Relaxed structures: Fm-3m Cu(100) on Cmcm ScGe(111)

9 cells of Cu(100) on 2 of ScGe(111), with [01-3] along [10-1]; the film is strained by +3.3% and −3.2% in the plane and +0.0% along its normal. The learned potential PET-MAD placed the film on the substrate, for up to three pairs of terminations. DFT then relaxed up to 6 Å on each side of the interface, with the rest of the substrate held and the rest of the film rigid, and the same atoms of each slab alone.

The interface (Cu63Ge20Sc20), relaxed in r2SCAN+rVV10:
103
Lattice="1.4834 5.2909 0 -9.35 5.2909 0 0 0 38.4" pbc="T T F"
Ge -0.966 1.566 7.259
Ge -4.9 6.857 7.259
Sc -5.141 4.139 7.572
Sc 0.276 4.139 7.572
Ge -2.453 3.479 8.024
Ge -6.386 8.77 8.024
Sc -7.683 6.298 8.077
Sc -2.267 6.298 8.077
Ge -6.305 4.324 10.017
Ge -0.889 4.324 10.017
Sc -1.166 1.563 10.099
Sc -5.099 6.854 10.099
Sc -3.721 3.616 10.686
Sc -7.654 8.907 10.686
Ge -7.965 6.147 10.818
Ge -2.548 6.147 10.818
Ge -2.353 1.695 12.616
Ge -6.287 6.986 12.616
Sc -6.59 4.217 12.74
Sc -1.173 4.217 12.74
Sc 0.207 0.977 13.34
Sc -3.727 6.268 13.34
Ge -4.03 3.5 13.464
Ge -7.963 8.791 13.464
Ge -2.369 4.359 15.271
Ge -6.296 9.623 15.271
Sc -2.663 1.587 15.389
Sc -6.597 6.866 15.422
Ge -0.076 0.861 16.039
Sc 0.197 3.635 15.964
Sc -5.212 3.676 16.003
Ge -4.003 6.204 16.073
Ge -2.364 7.079 18.029
Sc -2.609 4.296 18.053
Ge -7.788 7.006 18.092
Sc -6.604 9.564 18.05
Sc -1.283 1.002 18.448
Sc -5.112 6.577 18.532
Ge -0.079 3.506 18.653
Ge -5.386 3.88 18.743
Cu -8.754 6.144 20.44
Cu -1.859 6.236 20.432
Cu -1.645 2.839 20.514
Cu -7.268 8.065 20.495
Cu -6.954 4.406 20.634
Cu -3.699 4.561 20.6
Cu 0.166 4.61 20.664
Cu -3.725 7.876 20.746
Cu -5.498 6.263 20.994
Cu -1.476 1.034 22.3
Cu 0.232 2.728 22.329
Cu -1.711 4.538 22.334
Cu -3.352 2.723 22.371
Cu -7.42 9.794 22.362
Cu -5.287 4.434 22.549
Cu -3.561 6.219 22.477
Cu -7.303 6.283 22.478
Cu -5.58 8.073 22.501
Cu 0.098 4.509 24.13
Cu 0.275 0.984 24.193
Cu -1.572 2.746 24.162
Cu -7.145 4.515 24.227
Cu -3.46 4.473 24.215
Cu -5.426 6.265 24.212
Cu -1.762 6.259 24.192
Cu -7.372 8.047 24.21
Cu -3.693 7.992 24.22
Cu -1.484 0.972 25.979
Cu -3.397 2.736 25.979
Cu 0.214 2.736 25.979
Cu -5.31 4.499 25.979
Cu -1.699 4.499 25.979
Cu -7.223 6.263 25.979
Cu -3.612 6.263 25.979
Cu -5.525 8.026 25.979
Cu -7.438 9.79 25.979
Cu -1.592 2.736 27.732
Cu -7.116 4.5 27.732
Cu -3.505 4.5 27.732
Cu 0.106 4.5 27.732
Cu -9.029 6.263 27.732
Cu -5.418 6.263 27.732
Cu -1.807 6.263 27.732
Cu -7.331 8.027 27.732
Cu -3.72 8.027 27.732
Cu -1.487 0.971 29.51
Cu -3.4 2.735 29.51
Cu 0.211 2.735 29.51
Cu -5.313 4.498 29.51
Cu -1.702 4.498 29.51
Cu -7.226 6.262 29.51
Cu -3.615 6.262 29.51
Cu -5.528 8.025 29.51
Cu -7.441 9.789 29.51
Cu -1.594 2.734 31.227
Cu -7.119 4.498 31.227
Cu -3.507 4.498 31.227
Cu 0.104 4.498 31.227
Cu -9.031 6.261 31.227
Cu -5.42 6.261 31.227
Cu -1.809 6.261 31.227
Cu -7.333 8.025 31.227
Cu -3.722 8.025 31.227

The strained slab of Fm-3m Cu(100) alone (Cu63), relaxed in r2SCAN+rVV10:
63
Lattice="1.4834 5.2909 0 -9.35 5.2909 0 0 0 24" pbc="T T F"
Cu -1.589 2.722 6.713
Cu -7.114 4.487 6.713
Cu -3.502 4.486 6.713
Cu 0.105 4.49 6.713
Cu -9.026 6.25 6.713
Cu -5.417 6.252 6.713
Cu -1.807 6.253 6.713
Cu -7.33 8.016 6.713
Cu -3.719 8.015 6.713
Cu -1.483 0.96 8.441
Cu -3.396 2.724 8.441
Cu 0.215 2.724 8.44
Cu -5.309 4.488 8.44
Cu -1.698 4.488 8.44
Cu -7.222 6.251 8.44
Cu -3.611 6.251 8.44
Cu -5.524 8.015 8.441
Cu -7.437 9.779 8.44
Cu -1.59 2.724 10.228
Cu -7.114 4.488 10.228
Cu -3.503 4.488 10.228
Cu 0.108 4.487 10.228
Cu -9.027 6.252 10.228
Cu -5.416 6.251 10.228
Cu -1.805 6.252 10.228
Cu -7.329 8.015 10.228
Cu -3.718 8.015 10.228
Cu -1.482 0.961 12.002
Cu -3.395 2.724 12.002
Cu 0.216 2.724 12.002
Cu -5.308 4.488 12.002
Cu -1.697 4.488 12.002
Cu -7.221 6.252 12.002
Cu -3.61 6.252 12.002
Cu -5.523 8.015 12.002
Cu -7.436 9.779 12.002
Cu -1.59 2.725 13.755
Cu -7.114 4.488 13.755
Cu -3.503 4.488 13.755
Cu 0.109 4.488 13.755
Cu -9.027 6.252 13.755
Cu -5.416 6.252 13.755
Cu -1.805 6.252 13.755
Cu -7.329 8.016 13.755
Cu -3.717 8.016 13.755
Cu -1.485 0.96 15.532
Cu -3.398 2.724 15.532
Cu 0.213 2.724 15.532
Cu -5.311 4.487 15.532
Cu -1.7 4.487 15.532
Cu -7.224 6.251 15.532
Cu -3.613 6.251 15.532
Cu -5.526 8.014 15.532
Cu -7.438 9.778 15.532
Cu -1.592 2.723 17.25
Cu -7.116 4.487 17.25
Cu -3.505 4.487 17.25
Cu 0.106 4.487 17.25
Cu -9.029 6.25 17.25
Cu -5.418 6.25 17.25
Cu -1.807 6.25 17.25
Cu -7.331 8.014 17.25
Cu -3.72 8.014 17.25
